Relaxed structures from a DFT study of these cases:
- Ag in place of one Rh atom in the top plane of the Rh(110) surface
- Ag in place of one Rh atom 1.2 Å below the Rh(110) surface
- Ag in place of one Rh atom 4.0 Å below the Rh(110) surface
- Ag in place of one Rh atom 5.2 Å below the Rh(110) surface

They can include metastable forms, forms that only their symmetry keeps from distorting, and reference structures, such as a clean host or a free molecule. Many lattices were held, and may come from another functional. Learned potentials proposed many of the starting structures, and made any amorphous part.

A slab (48 Rh atoms), relaxed in rev-vdW-DF2 with the first 12 atoms held:
48
Lattice="8.0755 0 0 -2.6918 7.6136 0 0 0 22.9" pbc="T T F"
Rh 5.832 0.634 5.5
Rh 1.346 1.903 5.5
Rh 4.935 3.172 5.5
Rh 0.449 4.441 5.5
Rh 4.038 5.71 5.5
Rh -0.449 6.979 5.5
Rh 0 0 6.846
Rh 3.589 1.269 6.846
Rh -0.897 2.538 6.846
Rh 2.692 3.807 6.846
Rh -1.794 5.076 6.846
Rh 1.794 6.345 6.846
Rh 5.832 0.634 8.138
Rh 1.346 1.903 8.138
Rh 4.935 3.172 8.138
Rh 0.449 4.441 8.138
Rh 4.038 5.71 8.138
Rh -0.448 6.979 8.138
Rh 0 0 9.537
Rh 3.589 1.269 9.537
Rh -0.897 2.538 9.537
Rh 2.692 3.807 9.537
Rh -1.794 5.076 9.537
Rh 1.795 6.345 9.537
Rh 5.832 0.634 10.814
Rh 1.346 1.903 10.814
Rh 4.935 3.172 10.814
Rh 0.449 4.441 10.814
Rh 4.038 5.71 10.814
Rh -0.449 6.979 10.814
Rh 0 0 12.178
Rh 3.589 1.269 12.178
Rh -0.897 2.538 12.178
Rh 2.692 3.807 12.178
Rh -1.795 5.076 12.178
Rh 1.794 6.345 12.178
Rh 5.832 0.635 13.565
Rh 1.346 1.903 13.565
Rh 4.935 3.172 13.565
Rh 0.449 4.441 13.565
Rh 4.038 5.71 13.565
Rh -0.449 6.979 13.565
Rh 0 0 14.767
Rh 3.589 1.269 14.767
Rh -0.897 2.538 14.767
Rh 2.692 3.807 14.767
Rh -1.794 5.076 14.767
Rh 1.795 6.345 14.767

A slab (1 Ag and 47 Rh atoms), relaxed in rev-vdW-DF2 with the first 12 atoms held:
48
Lattice="8.0755 0 0 -2.6918 7.6136 0 0 0 22.9" pbc="T T F"
Rh 5.832 0.634 5.5
Rh 1.346 1.903 5.5
Rh 4.935 3.172 5.5
Rh 0.449 4.441 5.5
Rh 4.038 5.71 5.5
Rh -0.449 6.979 5.5
Rh 0 0 6.846
Rh 3.589 1.269 6.846
Rh -0.897 2.538 6.846
Rh 2.692 3.807 6.846
Rh -1.794 5.076 6.846
Rh 1.794 6.345 6.846
Rh 5.831 0.633 8.137
Rh 1.347 1.904 8.137
Rh 4.935 3.169 8.136
Rh 0.452 4.44 8.136
Rh 4.035 5.711 8.136
Rh -0.448 6.981 8.136
Rh 0.003 -0.001 9.535
Rh 3.589 1.269 9.53
Rh 7.176 2.538 9.535
Rh 2.696 3.809 9.535
Rh -1.794 5.075 9.533
Rh 1.791 6.342 9.534
Rh 5.833 0.634 10.81
Rh 1.346 1.904 10.81
Rh 4.928 3.171 10.82
Rh 0.444 4.439 10.812
Rh 4.043 5.712 10.812
Rh -0.441 6.981 10.82
Rh 3.589 1.269 12.172
Rh -0.9 2.545 12.179
Rh 2.687 3.807 12.173
Rh -1.794 5.076 12.187
Rh 1.799 6.344 12.173
Rh -2.689 7.606 12.179
Rh 4.93 3.172 13.546
Rh 0.448 4.444 13.536
Rh 4.039 5.708 13.536
Rh -0.444 6.98 13.546
Rh 5.819 0.63 13.564
Rh 1.36 1.908 13.564
Rh -0.017 0.054 14.756
Rh 3.59 1.269 14.778
Rh 7.195 2.484 14.756
Rh 2.7 3.809 14.763
Rh 1.787 6.342 14.763
Ag -1.794 5.076 15.102

A slab (1 Ag and 47 Rh atoms), relaxed in rev-vdW-DF2 with the first 12 atoms held:
48
Lattice="8.0755 0 0 -2.6918 7.6136 0 0 0 22.9" pbc="T T F"
Rh 5.832 0.634 5.5
Rh 1.346 1.903 5.5
Rh 4.935 3.172 5.5
Rh 0.449 4.441 5.5
Rh 4.038 5.71 5.5
Rh -0.449 6.979 5.5
Rh 0 0 6.846
Rh 3.589 1.269 6.846
Rh -0.897 2.538 6.846
Rh 2.692 3.807 6.846
Rh -1.794 5.076 6.846
Rh 1.794 6.345 6.846
Rh 5.831 0.634 8.141
Rh 1.346 1.903 8.135
Rh 4.935 3.172 8.126
Rh 0.448 4.441 8.135
Rh 4.039 5.71 8.141
Rh -0.449 6.979 8.135
Rh 3.583 1.267 9.541
Rh 7.176 2.538 9.534
Rh 2.695 3.807 9.534
Rh -1.788 5.077 9.541
Rh 1.798 6.347 9.535
Rh 5.38 7.612 9.535
Rh 5.831 0.642 10.826
Rh 1.343 1.902 10.807
Rh 4.935 3.172 10.804
Rh 0.451 4.442 10.807
Rh 4.039 5.703 10.826
Rh -0.449 6.979 10.812
Rh 3.584 1.254 12.178
Rh -0.883 2.528 12.175
Rh 2.677 3.816 12.175
Rh -1.79 5.091 12.178
Rh 1.801 6.348 12.179
Rh 5.377 7.611 12.179
Rh 1.366 1.908 13.528
Rh 0.428 4.437 13.528
Rh -0.449 6.979 13.535
Rh 5.844 0.609 13.604
Rh 4.026 5.736 13.604
Ag 4.935 3.172 13.668
Rh 0.02 0.005 14.771
Rh 3.518 1.201 14.801
Rh -0.79 2.535 14.799
Rh 2.585 3.809 14.799
Rh -1.723 5.143 14.801
Rh 1.774 6.339 14.771

A slab (1 Ag and 47 Rh atoms), relaxed in rev-vdW-DF2 with the first 12 atoms held:
48
Lattice="8.0755 0 0 -2.6918 7.6136 0 0 0 22.9" pbc="T T F"
Rh 5.832 0.634 5.5
Rh 1.346 1.903 5.5
Rh 4.935 3.172 5.5
Rh 0.449 4.441 5.5
Rh 4.038 5.71 5.5
Rh -0.449 6.979 5.5
Rh 0 0 6.846
Rh 3.589 1.269 6.846
Rh -0.897 2.538 6.846
Rh 2.692 3.807 6.846
Rh -1.794 5.076 6.846
Rh 1.794 6.345 6.846
Rh 5.832 0.637 8.147
Rh 1.352 1.905 8.137
Rh 4.935 3.172 8.093
Rh 0.442 4.44 8.137
Rh 4.038 5.707 8.147
Rh -0.449 6.979 8.137
Rh 0.002 0.002 9.542
Rh 3.577 1.248 9.525
Rh -0.872 2.531 9.527
Rh 2.667 3.814 9.527
Rh -1.783 5.097 9.525
Rh 1.792 6.342 9.542
Rh 5.842 0.606 10.823
Rh 1.359 1.904 10.821
Rh 0.435 4.44 10.821
Rh 4.028 5.739 10.823
Rh -0.449 6.979 10.826
Ag 4.935 3.172 10.871
Rh 0.003 0.003 12.191
Rh 3.566 1.24 12.217
Rh -0.854 2.53 12.213
Rh 2.649 3.814 12.213
Rh -1.772 5.105 12.217
Rh 1.791 6.341 12.191
Rh 5.828 0.642 13.566
Rh 1.353 1.902 13.591
Rh 0.441 4.443 13.591
Rh 4.042 5.703 13.566
Rh -0.449 6.979 13.587
Rh 4.935 3.172 13.658
Rh 3.581 1.258 14.8
Rh -0.894 2.528 14.794
Rh 2.688 3.817 14.794
Rh -1.787 5.087 14.8
Rh 1.805 6.347 14.783
Rh 5.373 7.611 14.783

A slab (1 Ag and 47 Rh atoms), relaxed in rev-vdW-DF2 with the first 12 atoms held:
48
Lattice="8.0755 0 0 -2.6918 7.6136 0 0 0 22.9" pbc="T T F"
Rh 5.832 0.634 5.5
Rh 1.346 1.903 5.5
Rh 4.935 3.172 5.5
Rh 0.449 4.441 5.5
Rh 4.038 5.71 5.5
Rh -0.449 6.979 5.5
Rh 0 0 6.846
Rh 3.589 1.269 6.846
Rh -0.897 2.538 6.846
Rh 2.692 3.807 6.846
Rh -1.794 5.076 6.846
Rh 1.794 6.345 6.846
Rh 5.835 0.637 8.146
Rh 1.33 1.878 8.128
Rh 4.968 3.164 8.13
Rh 0.416 4.45 8.13
Rh 4.054 5.736 8.128
Rh -0.451 6.977 8.146
Rh 0 0 9.547
Rh 3.598 1.24 9.549
Ag 2.692 3.807 9.536
Rh 1.786 6.374 9.549
Rh -0.885 2.539 9.554
Rh 6.269 5.074 9.554
Rh 5.834 0.637 10.83
Rh -0.451 6.976 10.83
Rh 1.333 1.88 10.854
Rh 4.962 3.163 10.855
Rh 0.421 4.45 10.855
Rh 4.051 5.734 10.854
Rh 0 0 12.205
Rh 3.589 1.273 12.193
Rh -0.89 2.54 12.206
Rh 6.274 5.074 12.206
Rh 1.794 6.341 12.193
Rh 2.692 3.807 12.26
Rh 5.833 0.634 13.591
Rh 1.337 1.899 13.574
Rh 4.936 3.172 13.599
Rh 0.447 4.442 13.599
Rh 4.047 5.715 13.574
Rh -0.449 6.98 13.591
Rh 0 0 14.797
Rh 3.589 1.264 14.786
Rh 7.176 2.538 14.795
Rh 2.692 3.807 14.807
Rh -1.792 5.075 14.795
Rh 1.794 6.349 14.786
